Relaxed surfaces of UTh2Gd2O10 (R-3m)

Miller indices refer to the conventional cell with roughly a = 3.9 Å, c = 46.9 Å. A slab's termination, or an adsorbate's site, needn't be the most stable one. Unless it was free, the lattice is the bulk crystal's, which may come from another functional.

A (0001) slab with H added as an adsorbate (8 Gd, 1 H, 40 O, 8 Th and 4 U atoms, net moment 1 μB), relaxed in r2SCAN with the first 20 atoms held:
61
Lattice="3.9066 6.7665 0 -3.9066 6.7665 0 0 0 29.6381" pbc="T T F"
O -0.003 0.004 6.622
O -1.956 3.387 6.622
O 1.95 3.387 6.622
O -0.003 6.77 6.622
Th -0.003 4.515 7.412
Th -1.956 7.898 7.412
Th 1.95 7.898 7.412
Th -0.003 11.281 7.412
O -0.003 2.259 8.222
O -1.957 5.642 8.223
O 1.95 5.642 8.223
O -0.003 9.026 8.222
O -0.004 4.514 9.845
O -1.957 7.898 9.845
O 1.949 7.898 9.845
O -0.004 11.281 9.845
Gd -0.004 2.259 10.463
Gd -1.957 5.642 10.463
Gd 1.949 5.642 10.463
Gd -0.004 9.026 10.463
O -0.008 6.765 11.589
O 3.898 6.776 11.623
O 1.946 10.148 11.626
O -1.945 10.156 11.628
O 0.008 2.278 13.026
O -2.007 5.616 13.057
O 1.987 5.628 13.065
O 0.003 9.053 13.069
U -0.001 0.005 13.584
U 1.956 3.389 13.581
U -0.002 6.778 13.574
U 1.948 10.156 13.581
O -0.007 4.5 14.159
O -1.991 7.91 14.158
O 2.005 7.923 14.165
O -0.01 11.277 14.197
O -3.903 6.769 15.61
O 0.004 6.803 15.629
O -1.948 10.146 15.583
O 1.94 10.153 15.587
Gd -0.002 4.537 16.567
Gd -1.953 7.888 16.619
Gd 1.955 7.891 16.618
Gd 0 11.297 16.634
O 0.001 2.291 17.331
O -1.943 5.629 17.34
O 1.943 5.627 17.339
O -0.001 9.046 17.414
O 0 4.526 18.916
O -2.028 7.855 18.97
O 2.028 7.855 18.969
O 0 11.38 18.988
Th 0 2.329 19.645
Th -1.897 5.615 19.663
Th 1.897 5.616 19.661
Th 0 9.032 19.704
O -1.945 3.393 20.499
O 1.945 3.393 20.499
O 0 6.77 20.507
O 0.001 0.015 20.917
H -0.003 0.027 21.879

A (0001) slab (8 Gd, 40 O, 8 Th and 4 U atoms), relaxed in r2SCAN with the first 20 atoms held:
60
Lattice="3.9066 6.7665 0 -3.9066 6.7665 0 0 0 29.6381" pbc="T T F"
O -0.003 0.004 6.622
O -1.956 3.387 6.622
O 1.95 3.387 6.622
O -0.003 6.77 6.622
Th -0.003 4.515 7.412
Th -1.956 7.898 7.412
Th 1.95 7.898 7.412
Th -0.003 11.281 7.412
O -0.003 2.259 8.222
O -1.957 5.642 8.223
O 1.95 5.642 8.223
O -0.003 9.026 8.222
O -0.004 4.514 9.845
O -1.957 7.898 9.845
O 1.949 7.898 9.845
O -0.004 11.281 9.845
Gd -0.004 2.259 10.463
Gd -1.957 5.642 10.463
Gd 1.949 5.642 10.463
Gd -0.004 9.026 10.463
O 1.95 3.387 11.615
O -0.004 6.77 11.615
O 3.903 6.77 11.615
O 1.949 10.153 11.615
O -0.004 2.259 13.035
O -1.957 5.642 13.035
O 1.949 5.642 13.035
O -0.004 9.026 13.035
U 1.95 3.387 13.57
U -0.003 6.77 13.57
U 3.903 6.77 13.57
U 1.95 10.153 13.57
O -0.003 4.514 14.106
O -1.957 7.897 14.105
O 1.95 7.897 14.105
O -0.003 11.281 14.105
O 1.951 3.386 15.525
O -0.003 6.771 15.524
O 3.904 6.77 15.525
O 1.95 10.153 15.525
Gd -0.003 4.514 16.676
Gd -1.956 7.898 16.676
Gd 1.95 7.898 16.676
Gd -0.003 11.281 16.676
O -0.003 2.259 17.294
O -1.956 5.642 17.294
O 1.95 5.642 17.294
O -0.003 9.026 17.295
O -0.003 4.515 18.917
O -1.957 7.898 18.916
O 1.951 7.898 18.916
O -0.003 11.281 18.917
Th -0.003 2.259 19.727
Th -1.956 5.642 19.727
Th 1.95 5.642 19.727
Th -0.003 9.025 19.727
O -0.003 0.004 20.517
O 1.951 3.387 20.517
O -0.003 6.77 20.517
O 1.95 10.153 20.517
